Relaxed crystal structures

Re4As6S3 (R3m), relaxed in r2SCAN:
{"group": "R3m", "cell": {"a": 7.016, "c": 17.241}, "sites": [["Re", "3a", 0, 0, 0], ["Re", "9b", 0.1325, 0.8675, 0.8692], ["As", "3a", 0, 0, 0.2589], ["As", "3a", 0, 0, 0.4007], ["As", "3a", 0, 0, 0.7609], ["As", "9b", 0.1428, 0.8572, 0.1157], ["S", "9b", 0.1583, 0.8417, 0.6109]]}

Si4As2S11 (C2), relaxed in r2SCAN:
{"group": "C2", "cell": {"a": 11.107, "b": 14.574, "c": 9.566, "beta": 115.58}, "sites": [["Si", "4c", 0.1104, 0.0803, 0.4242], ["Si", "4c", 0.1261, 0.2409, 0.6769], ["As", "4c", 0.1023, 0.8855, 0.2094], ["S", "2a", 0, -0.0234, 0], ["S", "4c", 0.2362, 1.0027, 0.354], ["S", "4c", 0.2524, 0.8244, 0.1315], ["S", "2b", 0, 0.9884, 0.5], ["S", "2b", 0, 0.332, 0.5], ["S", "4c", 1.0177, 0.1607, 0.7701], ["S", "4c", 0.2529, 0.1604, 0.609]]}

SiAs2S5 (C2), relaxed in r2SCAN:
{"group": "C2", "cell": {"a": 7.39, "b": 9.496, "c": 7.785, "beta": 118}, "sites": [["Si", "2b", 0, 0.12, 0.5], ["As", "4c", 0.0735, 0.8393, 0.251], ["S", "2a", 0, 0.9886, 0], ["S", "4c", 0.2405, 1.0047, 0.4889], ["S", "4c", 0.3536, 0.7459, 0.2428]]}

Si4As2S11 (Cm), relaxed in r2SCAN:
{"group": "Cm", "cell": {"a": 13.219, "b": 12.352, "c": 6.739, "beta": 99.49}, "sites": [["As", "4b", 0, 0.1568, 0], ["Si", "2a", 0.2256, 0, 0.0442], ["Si", "2a", 0.8177, 0, 0.665], ["Si", "2a", 0.4106, 0, 0.3076], ["Si", "2a", 0.6098, 0, 0.5163], ["S", "2a", 0.9768, 0, 0.1566], ["S", "4b", 0.1601, 0.1453, 0.9144], ["S", "4b", 0.9024, 0.1457, 0.6876], ["S", "2a", 0.2579, 0, 0.3681], ["S", "2a", 0.687, 0, 0.819], ["S", "2a", 0.3798, 0, 0.9851], ["S", "2a", 0.7384, 0, 0.3623], ["S", "4b", 0.5059, 0.1308, 0.4337]]}

Si4As2S11 (Amm2), relaxed in r2SCAN:
{"group": "Amm2", "cell": {"a": 17.11, "b": 7.552, "c": 7.852}, "sites": [["As", "4c", 0.0945, 0, 0.789], ["Si", "4c", 0.2578, 0, 0.9136], ["Si", "4c", 0.4192, 0, -0.0468], ["S", "2a", 0, 0, -0.0067], ["S", "8f", 0.1775, 0.2135, 0.8854], ["S", "4c", 0.3278, 0, 0.1381], ["S", "4c", 0.3493, 0, 0.7286], ["S", "4e", 0.5, 0.2145, -0.0298]]}
